Relaxed structures: Fm-3m AcH2(111) on P63/mmc Nb4AlC3(0001)

4 cells of AcH2(111) on 7 of Nb4AlC3(0001), with [1-10] along [5-4-10]; the film is strained by −0.6% and −0.6% in the plane and +0.6% along its normal. The learned potential PET-MAD placed the film on the substrate, for up to three pairs of terminations. DFT then relaxed up to 6 Å on each side of the interface, with the rest of the substrate held and the rest of the film rigid, and the same atoms of each slab alone.

The interface (16 Ac, 7 Al, 21 C, 32 H and 28 Nb atoms), relaxed in r2SCAN+rVV10:
104
Lattice="-1.5676 8.1457 0 -6.2706 -5.4305 0 0 0 38.4" pbc="T T F"
Al -6.266 -1.813 7.379
Al -3.13 -1.813 7.379
Al -4.698 0.902 7.379
Al -1.562 0.902 7.379
Al -6.266 3.617 7.379
Al -3.13 3.617 7.379
Al -1.562 6.332 7.379
Nb -4.705 -2.714 9.587
Nb -6.273 0.001 9.587
Nb -3.138 0.001 9.587
Nb -0.002 0.001 9.587
Nb -4.705 2.716 9.587
Nb -1.57 2.716 9.587
Nb -3.138 5.431 9.587
C -6.272 -3.621 10.762
C -4.705 -0.905 10.762
C -1.57 -0.905 10.762
C -6.272 1.81 10.762
C -3.137 1.81 10.762
C -4.705 4.525 10.762
C -1.57 4.525 10.762
Nb -6.273 -1.81 12.062
Nb -3.138 -1.81 12.062
Nb -4.705 0.906 12.062
Nb -1.57 0.906 12.062
Nb -6.273 3.621 12.062
Nb -3.138 3.621 12.062
Nb -1.57 6.336 12.062
C -6.269 -5.429 13.388
C -4.702 -2.719 13.388
C -6.273 -0.001 13.386
C -3.136 -0.001 13.384
C -4.707 2.712 13.388
C -1.564 2.715 13.386
C -3.138 5.426 13.387
Nb -6.267 -3.613 14.748
Nb -4.708 -0.904 14.718
Nb -1.565 -0.907 14.717
Nb -6.278 1.812 14.746
Nb -3.134 1.82 14.717
Nb -1.573 4.53 14.707
Nb -4.705 4.525 14.75
C -6.255 -1.835 16.038
C -3.124 -1.825 16.015
C -4.717 0.911 16.014
C -1.561 0.921 16.014
C -3.166 3.619 16.043
C -1.549 6.368 16.041
C -6.269 3.623 16.085
Nb -3.135 -0.002 17.089
Nb -6.281 -0.051 17.175
Nb -0.053 0.051 17.246
Nb -4.724 2.64 17.249
Nb -1.605 2.749 17.18
Nb -3.083 5.441 17.174
Nb -4.636 -2.688 17.251
H -1.566 4.524 18.41
H -4.183 -2.427 19.172
H -0.53 0.329 19.164
H -4.736 2.107 19.171
Ac -3.147 0.002 20.106
Ac -6.337 -2.771 20.223
Ac -6.988 1.355 20.229
Ac -3.981 4.151 20.232
H -5.439 -0.504 21.046
H -2.457 2.245 21.046
H -6.299 3.629 21.086
H -3.128 6.425 21.05
H -3.17 -0.016 22.664
H -6.314 -2.748 22.793
H -7.066 1.351 22.797
H -3.967 4.078 22.798
Ac -5.523 -0.477 23.577
Ac -2.393 2.261 23.579
Ac -6.304 3.614 23.623
Ac -3.155 6.332 23.586
H -3.954 -2.277 24.475
H -0.818 0.439 24.475
H -4.737 1.796 24.475
H -1.602 4.511 24.475
H -5.523 -0.465 26.167
H -2.387 2.251 26.167
H -6.306 3.608 26.167
H -3.171 6.323 26.167
Ac -3.951 -2.274 26.978
Ac -0.816 0.441 26.978
Ac -4.735 1.798 26.978
Ac -1.6 4.514 26.978
H -6.3 -2.725 27.866
H -3.165 -0.01 27.866
H -7.084 1.348 27.866
H -3.949 4.063 27.866
H -3.963 -2.273 29.527
H -0.827 0.443 29.527
H -4.747 1.8 29.527
H -1.611 4.515 29.527
Ac -6.308 -2.724 30.348
Ac -3.173 -0.009 30.348
Ac -7.092 1.349 30.348
Ac -3.957 4.064 30.348
H -5.523 -0.459 31.118
H -2.388 2.256 31.118
H -6.307 3.614 31.118
H -3.172 6.329 31.118

The strained slab of Fm-3m AcH2(111) alone (16 Ac and 32 H atoms), relaxed in r2SCAN+rVV10:
48
Lattice="-1.5676 8.1457 0 -6.2706 -5.4305 0 0 0 25.6" pbc="T T F"
H -3.969 -2.265 6.793
H -0.833 0.45 6.793
H -4.752 1.808 6.793
H -1.617 4.523 6.793
Ac -6.319 -2.714 7.758
Ac -3.183 0.001 7.758
Ac -7.102 1.359 7.758
Ac -3.967 4.074 7.758
H -5.533 -0.446 8.518
H -2.397 2.269 8.518
H -6.316 3.627 8.518
H -3.181 6.342 8.518
H -6.318 -2.717 10.195
H -3.183 -0.002 10.195
H -7.102 1.356 10.195
H -3.967 4.071 10.195
Ac -5.532 -0.447 11.074
Ac -2.396 2.268 11.074
Ac -6.315 3.626 11.074
Ac -3.18 6.341 11.074
H -3.967 -2.269 11.957
H -0.832 0.446 11.957
H -4.751 1.804 11.957
H -1.616 4.519 11.957
H -5.537 -0.457 13.648
H -2.401 2.258 13.648
H -6.32 3.616 13.648
H -3.185 6.331 13.648
Ac -3.965 -2.267 14.46
Ac -0.83 0.448 14.46
Ac -4.749 1.806 14.46
Ac -1.614 4.521 14.46
H -6.314 -2.718 15.348
H -3.179 -0.002 15.348
H -7.098 1.355 15.348
H -3.963 4.07 15.348
H -3.977 -2.265 17.009
H -0.841 0.45 17.009
H -4.761 1.808 17.009
H -1.625 4.523 17.009
Ac -6.322 -2.717 17.83
Ac -3.187 -0.002 17.83
Ac -7.106 1.356 17.83
Ac -3.971 4.071 17.83
H -5.537 -0.452 18.6
H -2.402 2.263 18.6
H -6.321 3.621 18.6
H -3.186 6.336 18.6

The interface (16 Ac, 7 Al, 21 C, 32 H and 28 Nb atoms), relaxed in r2SCAN+rVV10:
104
Lattice="-1.5676 8.1457 0 -6.2706 -5.4305 0 0 0 38.4" pbc="T T F"
Nb -4.701 -2.716 7.345
Nb -6.269 -0.001 7.345
Nb -3.133 -0.001 7.345
Nb -7.836 2.714 7.345
Nb -4.701 2.714 7.345
Nb -1.566 2.714 7.345
Nb -3.133 5.429 7.345
C -6.27 -1.812 8.454
C -3.134 -1.812 8.454
C -4.702 0.903 8.454
C -1.567 0.903 8.454
C -6.27 3.619 8.454
C -3.134 3.619 8.454
C -1.567 6.334 8.454
Nb -6.269 -3.62 9.828
Nb -4.701 -0.904 9.828
Nb -1.566 -0.904 9.828
Nb -6.269 1.811 9.828
Nb -3.134 1.811 9.828
Nb -4.701 4.526 9.828
Nb -1.566 4.526 9.828
C -4.702 -2.718 11.124
C -6.269 -0.003 11.124
C -3.134 -0.002 11.124
C -4.702 2.713 11.124
C -1.567 2.713 11.124
C -3.134 5.428 11.124
C -1.567 8.143 11.124
Nb -3.127 -1.807 12.439
Nb -6.268 -1.803 12.465
Nb -4.706 0.903 12.47
Nb -1.551 0.907 12.465
Nb -6.26 3.614 12.475
Nb -3.133 3.611 12.461
Nb -1.554 6.346 12.475
C -4.726 -0.902 13.75
C -4.693 4.505 13.749
C -6.279 -3.619 13.763
C -1.554 -0.881 13.754
C -6.27 1.811 13.809
C -3.13 1.819 13.753
C -1.567 4.514 13.754
Nb -4.691 -2.716 14.91
Nb -3.157 0.01 14.906
Nb -3.122 5.438 14.902
Nb -6.271 -5.404 15.008
Nb -6.3 -0.018 15.008
Nb -4.678 2.702 14.987
Nb -1.563 2.712 14.966
Al -3.129 -1.787 16.964
Al -1.848 0.85 17.177
Al -6.094 -2.127 17.291
Al -4.863 0.666 17.294
Al -5.778 3.742 17.318
Al -2.849 3.999 17.277
Al -1.773 6.563 17.301
H -2.059 0.782 18.933
Ac -3.814 2.399 20.047
Ac -6.088 -4.454 20.052
Ac -2.921 -1.786 20.056
Ac -6.841 -0.376 20.106
H -4.382 0.088 20.848
H -1.427 2.739 20.801
H -5.311 4.184 20.88
H -2.256 6.956 20.86
H -6.099 1.897 21.138
H -5.284 -2.185 21.332
H -2.951 4.652 21.316
H -6.061 -4.41 22.591
H -2.918 -1.645 22.649
H -6.838 -0.317 22.621
H -3.71 2.383 22.581
Ac -4.468 0.136 23.401
Ac -1.357 2.84 23.387
Ac -5.27 4.236 23.394
Ac -2.155 6.931 23.397
H -5.27 -2.119 24.252
H -2.134 0.596 24.252
H -6.053 1.954 24.252
H -2.918 4.669 24.252
H -4.488 0.144 25.943
H -1.353 2.859 25.943
H -5.272 4.216 25.943
H -2.137 6.932 25.943
Ac -5.271 -2.116 26.754
Ac -2.135 0.599 26.754
Ac -6.054 1.957 26.754
Ac -2.919 4.672 26.754
H -6.055 -4.375 27.643
H -2.919 -1.66 27.643
H -6.839 -0.302 27.643
H -3.703 2.413 27.643
H -5.278 -2.125 29.304
H -2.143 0.591 29.304
H -6.062 1.948 29.304
H -2.926 4.663 29.304
Ac -6.059 -4.382 30.125
Ac -2.924 -1.666 30.125
Ac -6.843 -0.309 30.125
Ac -3.708 2.406 30.125
H -4.493 0.146 30.895
H -1.358 2.861 30.895
H -5.277 4.218 30.895
H -2.142 6.934 30.895
